Relaxed structures: Im-3m Li(110) on Pm-3n Mo3Ga(110)

12 cells of Li(110) on 3 of Mo3Ga(110), with [1-1-2] along [1-11]; the film is strained by +0.4% and +0.4% in the plane and −0.4% along its normal. The learned potential PET-MAD placed the film on the substrate, for up to three pairs of terminations. DFT then relaxed up to 6 Å on each side of the interface, with the rest of the substrate held and the rest of the film rigid, and the same atoms of each slab alone.

The interface (Ga24Li60Mo72), relaxed in r2SCAN+rVV10:
156
Lattice="4.9352 6.9794 0 -9.8703 6.9794 0 0 0 38.4" pbc="T T F"
Ga -2.468 3.519 7.357
Ga 2.467 3.519 7.357
Ga -4.926 6.951 7.353
Ga 0.009 6.951 7.353
Ga -2.468 10.498 7.357
Ga -4.926 13.93 7.353
Mo -4.938 4.271 8.145
Mo -0.002 4.271 8.145
Mo -7.396 6.199 8.15
Mo -2.461 6.199 8.15
Mo 2.474 6.199 8.15
Mo -4.938 11.25 8.145
Mo -1.229 1.745 9.049
Mo 1.235 1.746 9.05
Mo -6.165 8.725 9.049
Mo -3.7 8.725 9.05
Mo -1.229 8.725 9.049
Mo 1.235 8.725 9.05
Mo -2.465 4.431 9.857
Mo 2.47 4.431 9.857
Mo -4.932 6.039 9.854
Mo 0.003 6.039 9.854
Mo -2.465 11.41 9.857
Mo -4.932 13.018 9.854
Ga -4.932 3.489 10.745
Ga 0.003 3.489 10.745
Ga -7.399 6.981 10.745
Ga -2.464 6.981 10.745
Ga 2.471 6.981 10.745
Ga -4.932 10.469 10.745
Mo 0.001 0.881 11.595
Mo -2.465 2.61 11.596
Mo -4.934 7.86 11.595
Mo 0.001 7.86 11.595
Mo -7.4 9.589 11.596
Mo -2.465 9.589 11.596
Mo -6.169 5.234 12.466
Mo -3.701 5.234 12.466
Mo -1.234 5.234 12.466
Mo 1.234 5.234 12.466
Mo 3.701 5.234 12.466
Mo -3.701 12.214 12.466
Mo 0 2.617 13.339
Mo -7.403 7.852 13.339
Mo -2.468 7.852 13.339
Mo 2.468 7.852 13.339
Mo -4.935 9.597 13.339
Mo 0 9.597 13.339
Ga 0 0 14.211
Ga -2.468 3.49 14.211
Ga 2.468 3.49 14.211
Ga -4.935 6.979 14.211
Ga 0 6.979 14.211
Ga -2.468 10.469 14.211
Mo -4.932 4.383 15.08
Mo 0.006 4.382 15.078
Mo -7.404 6.085 15.082
Mo -2.472 6.087 15.078
Mo 2.462 6.087 15.082
Mo -4.931 11.356 15.083
Mo -1.234 1.745 15.941
Mo -8.633 8.725 15.942
Mo -6.167 8.725 15.941
Mo -3.701 8.727 15.939
Mo -1.233 8.726 15.938
Mo 1.235 8.725 15.939
Mo -2.466 4.34 16.828
Mo 2.468 4.341 16.829
Mo -4.932 6.128 16.828
Mo 0.003 6.13 16.825
Mo -2.47 11.32 16.831
Mo -4.929 13.106 16.835
Ga 0.001 3.473 17.639
Ga -7.4 6.995 17.646
Ga -2.467 6.997 17.641
Ga 2.469 6.999 17.645
Ga 0.002 10.454 17.643
Ga -4.934 10.451 17.651
Mo 0.001 0.89 18.681
Mo -2.461 2.593 18.673
Mo -4.931 7.875 18.674
Mo -0.002 7.879 18.664
Mo -7.406 9.572 18.668
Mo -2.467 9.577 18.68
Mo -6.164 5.24 19.327
Mo -3.695 5.23 19.336
Mo -1.231 5.23 19.32
Mo 1.237 5.24 19.33
Mo -6.164 12.215 19.327
Mo -3.696 12.213 19.341
Mo 0.077 2.746 20.199
Mo -7.404 7.73 20.207
Mo -2.488 7.73 20.202
Mo 2.434 7.726 20.212
Mo -4.911 9.714 20.217
Mo 0.067 9.716 20.202
Li -4.924 7.216 21.43
Li -0.028 7.168 21.369
Li -2.41 10.203 21.449
Li -7.366 10.297 21.398
Li 0.018 0.305 21.502
Li -2.354 3.199 21.46
Li -4.83 4.646 22.002
Li -0.02 4.7 21.968
Li -7.321 5.733 21.987
Li -2.465 5.784 21.962
Li 2.402 5.803 21.989
Li -4.953 11.734 21.96
Li -7.222 8.312 23.283
Li 0.615 9.027 23.259
Li -4.505 9.49 23.515
Li 0.191 2.66 23.639
Li -2.141 7.899 23.594
Li 3.1 7.754 23.726
Li -5.044 6.468 24.147
Li -1.567 10.867 24.145
Li 2.926 4.326 24.195
Li -2.589 4.351 24.2
Li 0.331 6.091 24.212
Li -4.013 12.985 24.217
Li 0.393 0.838 26.396
Li -2.075 2.582 26.396
Li 1.216 3.746 26.396
Li -4.542 4.327 26.396
Li -1.252 5.49 26.396
Li -7.01 6.072 26.396
Li 2.038 6.654 26.396
Li -3.719 7.235 26.396
Li -0.429 8.399 26.396
Li -6.187 8.98 26.396
Li -2.897 10.143 26.396
Li -5.365 11.888 26.396
Li -0.425 3.154 28.806
Li 2.865 4.317 28.806
Li -2.892 4.899 28.806
Li 0.398 6.062 28.806
Li -5.36 6.644 28.806
Li 3.688 7.225 28.806
Li -2.07 7.807 28.806
Li -7.827 8.389 28.806
Li 1.22 8.97 28.806
Li -4.537 9.552 28.806
Li -1.247 10.715 28.806
Li -3.715 12.46 28.806
Li 0.394 0.837 31.162
Li -2.074 2.582 31.162
Li 1.216 3.745 31.162
Li -4.541 4.327 31.162
Li -1.251 5.49 31.162
Li -7.009 6.072 31.162
Li 2.039 6.653 31.162
Li -3.719 7.235 31.162
Li -0.429 8.398 31.162
Li -6.186 8.98 31.162
Li -2.896 10.143 31.162
Li -5.364 11.888 31.162

The strained slab of Im-3m Li(110) alone (Li60), relaxed in r2SCAN+rVV10:
60
Lattice="4.9352 6.9794 0 -9.8703 6.9794 0 0 0 23.04" pbc="T T F"
Li -1.995 2.497 6.743
Li -5.284 11.79 6.747
Li 0.469 0.739 6.773
Li 1.274 3.656 6.757
Li -4.457 4.264 6.798
Li -1.191 5.428 6.757
Li -6.933 5.987 6.755
Li 2.119 6.561 6.755
Li -3.654 7.18 6.756
Li -0.34 8.336 6.762
Li -6.125 8.902 6.77
Li -2.82 10.069 6.78
Li -0.382 3.139 9.121
Li 2.919 4.306 9.112
Li -2.832 4.884 9.129
Li 0.442 6.058 9.118
Li -5.314 6.622 9.118
Li 3.743 7.209 9.126
Li -2.031 7.79 9.113
Li -7.779 8.374 9.129
Li 1.283 8.953 9.125
Li -4.492 9.526 9.128
Li -1.201 10.685 9.139
Li -3.666 12.444 9.117
Li 0.436 0.847 11.53
Li -2.032 2.591 11.53
Li 1.258 3.755 11.53
Li -4.499 4.336 11.53
Li -1.209 5.5 11.53
Li -6.967 6.081 11.53
Li 2.081 6.663 11.53
Li -3.677 7.244 11.53
Li -0.387 8.408 11.53
Li -6.144 8.989 11.53
Li -2.854 10.152 11.53
Li -5.322 11.897 11.53
Li -0.382 3.163 13.941
Li 2.908 4.326 13.941
Li -2.85 4.908 13.941
Li 0.44 6.071 13.941
Li -5.317 6.653 13.941
Li 3.731 7.234 13.941
Li -2.027 7.816 13.941
Li -7.785 8.398 13.941
Li 1.263 8.979 13.941
Li -4.495 9.561 13.941
Li -1.205 10.724 13.941
Li -3.672 12.469 13.941
Li 0.437 0.846 16.297
Li -2.031 2.591 16.297
Li 1.259 3.754 16.297
Li -4.499 4.336 16.297
Li -1.209 5.499 16.297
Li -6.966 6.081 16.297
Li 2.082 6.662 16.297
Li -3.676 7.244 16.297
Li -0.386 8.407 16.297
Li -6.144 8.989 16.297
Li -2.854 10.152 16.297
Li -5.321 11.897 16.297

The interface (Ga24Li60Mo72), relaxed in r2SCAN+rVV10:
156
Lattice="4.9352 6.9794 0 -9.8703 6.9794 0 0 0 38.4" pbc="T T F"
Ga -4.931 6.944 7.184
Ga 0.005 6.944 7.184
Ga -4.931 13.924 7.184
Mo -4.927 4.324 8.081
Mo 0.009 4.324 8.081
Mo -7.4 6.276 8.053
Mo -2.465 6.276 8.053
Mo 2.47 6.276 8.053
Mo -4.927 11.304 8.081
Mo -1.216 1.7 8.954
Mo -8.652 8.679 8.959
Mo -6.152 8.68 8.954
Mo -3.717 8.679 8.959
Mo -1.216 8.68 8.954
Mo 1.218 8.679 8.959
Mo -2.469 4.39 9.578
Mo 2.466 4.39 9.578
Mo -2.469 11.369 9.578
Mo -4.935 6.036 9.718
Mo 0 6.036 9.718
Mo -4.935 13.015 9.718
Ga 0 3.481 10.618
Ga -7.401 6.954 10.639
Ga -2.466 6.954 10.639
Ga 2.469 6.954 10.639
Ga -4.935 10.46 10.618
Ga 0 10.46 10.618
Mo -2.467 2.626 11.443
Mo -7.402 9.605 11.443
Mo -2.467 9.605 11.443
Mo 0 0.882 11.476
Mo -4.935 7.862 11.476
Mo 0.001 7.862 11.476
Mo -6.173 5.224 12.34
Mo -3.7 5.224 12.339
Mo -1.237 5.224 12.34
Mo 1.235 5.224 12.339
Mo -6.173 12.204 12.34
Mo -3.7 12.203 12.339
Mo 0 2.617 13.2
Mo -7.403 7.852 13.2
Mo -2.468 7.852 13.2
Mo 2.468 7.852 13.2
Mo -4.935 9.597 13.2
Mo 0 9.597 13.2
Ga 0 0 14.072
Ga -2.468 3.49 14.072
Ga 2.468 3.49 14.072
Ga -4.935 6.979 14.072
Ga 0 6.979 14.072
Ga -2.468 10.469 14.072
Mo -4.935 4.362 14.944
Mo 0 4.362 14.944
Mo -7.403 6.107 14.944
Mo -2.468 6.107 14.944
Mo 2.468 6.107 14.944
Mo -4.935 11.341 14.944
Mo -1.236 1.741 15.808
Mo 1.23 1.743 15.802
Mo -6.17 8.723 15.807
Mo -3.703 8.723 15.797
Mo -1.235 8.719 15.8
Mo 1.234 8.717 15.799
Mo -2.467 4.358 16.677
Mo 2.46 4.357 16.684
Mo -4.937 6.112 16.681
Mo 0.004 6.101 16.69
Mo -2.474 11.344 16.674
Mo -4.938 13.084 16.688
Ga 0.002 3.453 17.54
Ga -7.408 6.994 17.517
Ga -2.469 6.984 17.511
Ga 2.467 6.982 17.529
Ga -4.939 10.438 17.533
Ga 0 10.44 17.516
Mo -2.465 9.553 18.427
Mo -2.478 2.571 18.455
Mo -4.932 7.864 18.531
Mo -0.002 7.857 18.531
Mo -7.403 9.55 18.464
Mo -0.004 0.874 18.551
Mo -6.172 5.237 19.204
Mo -3.686 5.224 19.198
Mo -1.243 5.222 19.22
Mo 1.238 5.22 19.237
Mo 3.688 5.217 19.225
Mo -3.697 12.215 19.213
Mo -0.025 2.685 20.136
Mo -7.394 7.795 20.09
Mo -2.454 7.828 20.058
Mo 2.449 7.821 20.091
Mo -4.888 9.679 20.131
Mo -0.004 9.686 20.094
Ga -2.506 3.467 21.018
Ga -7.389 10.4 21.026
Ga -2.429 10.472 20.965
Li -4.886 7.018 21.142
Li -0.005 0.005 21.177
Li -0.02 7.016 21.211
Li -4.877 4.625 21.893
Li -7.343 5.844 21.921
Li -2.436 5.878 21.928
Li 2.472 5.851 21.919
Li -0.006 4.507 22.032
Li -4.86 11.533 22.004
Li 1.22 1.743 22.715
Li -1.662 1.769 22.744
Li -6.025 8.711 22.738
Li -3.043 8.736 22.666
Li 0.609 8.905 22.913
Li -7.043 10.96 24.113
Li -2.8 4.281 24.168
Li -1.255 10.799 24.2
Li 1.04 6.352 24.35
Li -4.758 6.685 24.276
Li 4.155 6.708 24.331
Li -7.865 6.512 24.39
Li -1.626 7.23 24.39
Li -4.169 10.507 24.481
Li -0.07 3.447 24.586
Li -1.663 2.691 26.735
Li 1.628 3.854 26.735
Li -4.13 4.436 26.735
Li -0.84 5.599 26.735
Li -6.598 6.181 26.735
Li 2.45 6.762 26.735
Li -3.308 7.344 26.735
Li -9.065 7.926 26.735
Li -0.018 8.507 26.735
Li -5.775 9.089 26.735
Li -2.485 10.252 26.735
Li -4.953 11.997 26.735
Li -0.013 3.263 29.145
Li -2.48 5.008 29.145
Li 0.81 6.171 29.145
Li -4.948 6.752 29.145
Li 4.1 7.334 29.145
Li -1.658 7.916 29.145
Li -7.416 8.497 29.145
Li 1.632 9.079 29.145
Li -4.125 9.66 29.145
Li -0.835 10.824 29.145
Li -6.593 11.405 29.145
Li -3.303 12.569 29.145
Li -1.662 2.691 31.501
Li 1.628 3.854 31.501
Li -4.129 4.436 31.501
Li -0.839 5.599 31.501
Li -6.597 6.18 31.501
Li 2.451 6.762 31.501
Li -3.307 7.343 31.501
Li -9.065 7.925 31.501
Li -0.017 8.507 31.501
Li -5.774 9.088 31.501
Li -2.484 10.252 31.501
Li -4.952 11.996 31.501

The interface (Ga24Li60Mo72), relaxed in r2SCAN+rVV10:
156
Lattice="4.9352 6.9794 0 -9.8703 6.9794 0 0 0 38.4" pbc="T T F"
Mo -4.694 4.204 7.316
Mo 0.242 4.204 7.316
Mo -7.174 6.259 7.319
Mo -2.239 6.259 7.319
Mo 2.696 6.259 7.319
Mo -4.694 11.184 7.316
Mo 1.195 1.71 8.192
Mo -1.269 1.786 8.192
Mo -3.741 8.689 8.192
Mo 1.195 8.689 8.192
Mo -6.204 8.765 8.192
Mo -1.269 8.765 8.192
Mo -2.477 4.4 8.78
Mo 2.458 4.4 8.78
Mo -4.948 6.07 8.776
Mo -0.012 6.07 8.776
Mo -2.477 11.379 8.78
Mo -4.948 13.05 8.776
Ga -4.938 3.509 9.841
Ga -0.003 3.509 9.841
Ga -7.407 6.964 9.839
Ga -2.472 6.964 9.839
Ga 2.464 6.964 9.839
Ga -4.938 10.488 9.841
Mo 0 0.866 10.664
Mo -2.466 2.624 10.665
Mo -4.936 7.845 10.664
Mo 0 7.845 10.664
Mo -7.402 9.604 10.665
Mo -2.466 9.604 10.665
Mo -6.168 5.235 11.536
Mo -3.7 5.236 11.534
Mo -1.233 5.235 11.536
Mo 1.236 5.236 11.534
Mo 3.702 5.235 11.536
Mo -3.7 12.215 11.534
Mo 0 2.617 12.396
Mo -7.403 7.852 12.396
Mo -2.468 7.852 12.396
Mo 2.468 7.852 12.396
Mo -4.935 9.597 12.396
Mo 0 9.597 12.396
Ga 0 0 13.268
Ga -2.468 3.49 13.268
Ga 2.468 3.49 13.268
Ga -4.935 6.979 13.268
Ga 0 6.979 13.268
Ga -2.468 10.469 13.268
Mo -4.935 4.362 14.14
Mo 0 4.362 14.14
Mo -7.403 6.107 14.14
Mo -2.468 6.107 14.14
Mo 2.468 6.107 14.14
Mo -4.935 11.341 14.14
Mo -1.234 1.748 15.008
Mo 1.23 1.75 14.996
Mo -6.169 8.727 15.001
Mo -3.702 8.722 14.995
Mo -1.235 8.723 15.001
Mo 1.233 8.721 14.998
Mo -2.461 4.372 15.88
Mo 2.467 4.383 15.879
Mo -4.937 6.083 15.875
Mo -0.001 6.087 15.882
Mo -2.466 11.364 15.875
Mo -4.942 13.076 15.876
Ga 0.004 3.485 16.747
Ga -7.412 6.995 16.726
Ga -2.47 6.972 16.738
Ga 2.461 6.991 16.742
Ga -4.937 10.473 16.731
Ga 0.006 10.452 16.731
Mo -0.003 0.921 17.649
Mo -4.936 7.896 17.618
Mo -0.015 7.885 17.647
Mo -2.474 9.549 17.613
Mo -7.396 9.562 17.643
Mo -2.468 2.58 17.659
Mo -6.169 5.231 18.428
Mo 3.698 5.245 18.45
Mo -3.705 12.229 18.446
Mo -3.699 5.214 18.455
Mo -1.238 5.225 18.471
Mo 1.228 5.244 18.473
Mo 0.012 2.656 19.347
Mo -7.375 7.811 19.312
Mo -2.505 7.842 19.308
Mo 2.437 7.822 19.335
Mo -4.907 9.616 19.297
Mo -0.025 9.624 19.323
Ga -4.927 6.953 20.144
Ga -2.483 10.485 20.136
Ga -0.012 0.024 20.18
Ga -2.487 3.45 20.229
Ga -0.057 7.019 20.208
Ga -7.371 10.429 20.174
Li -7.327 5.918 21.213
Li -2.533 5.93 21.193
Li 2.483 5.972 21.24
Li -4.891 11.552 21.245
Li -4.963 4.512 21.251
Li -0.023 4.577 21.292
Li -1.212 1.786 21.835
Li -8.486 8.427 21.792
Li -5.43 8.667 21.917
Li 1.041 8.69 21.867
Li -1.797 8.806 21.869
Li 2.361 3.575 22.694
Li -2.215 4.107 23.628
Li -5.168 13.556 23.725
Li -4.561 6.132 23.794
Li -0.988 6.921 23.946
Li -2.672 11.639 23.887
Li 1.462 5.599 24.209
Li -0.215 10.036 24.213
Li 0.295 2.747 24.324
Li -7.017 7.771 24.253
Li -3.444 8.782 24.27
Li 2.306 8.253 24.398
Li -5.662 10.642 24.396
Li -1.06 1.952 26.57
Li -3.528 3.697 26.57
Li -0.238 4.86 26.57
Li -5.995 5.442 26.57
Li 3.053 6.023 26.57
Li -2.705 6.605 26.57
Li -8.463 7.187 26.57
Li 0.585 7.768 26.57
Li -5.173 8.35 26.57
Li -1.883 9.513 26.57
Li -7.64 10.095 26.57
Li -4.35 11.258 26.57
Li 0.59 2.524 28.98
Li -1.878 4.269 28.98
Li 1.412 5.432 28.98
Li -4.346 6.013 28.98
Li -1.055 7.177 28.98
Li -6.813 7.758 28.98
Li 2.235 8.34 28.98
Li -3.523 8.921 28.98
Li -0.233 10.085 28.98
Li -5.991 10.666 28.98
Li -2.701 11.829 28.98
Li -5.168 13.574 28.98
Li -1.06 1.952 31.336
Li -3.527 3.696 31.336
Li -0.237 4.86 31.336
Li -5.995 5.441 31.336
Li 3.053 6.023 31.336
Li -2.704 6.605 31.336
Li -8.462 7.186 31.336
Li 0.586 7.768 31.336
Li -5.172 8.35 31.336
Li -1.882 9.513 31.336
Li -7.64 10.094 31.336
Li -4.35 11.258 31.336
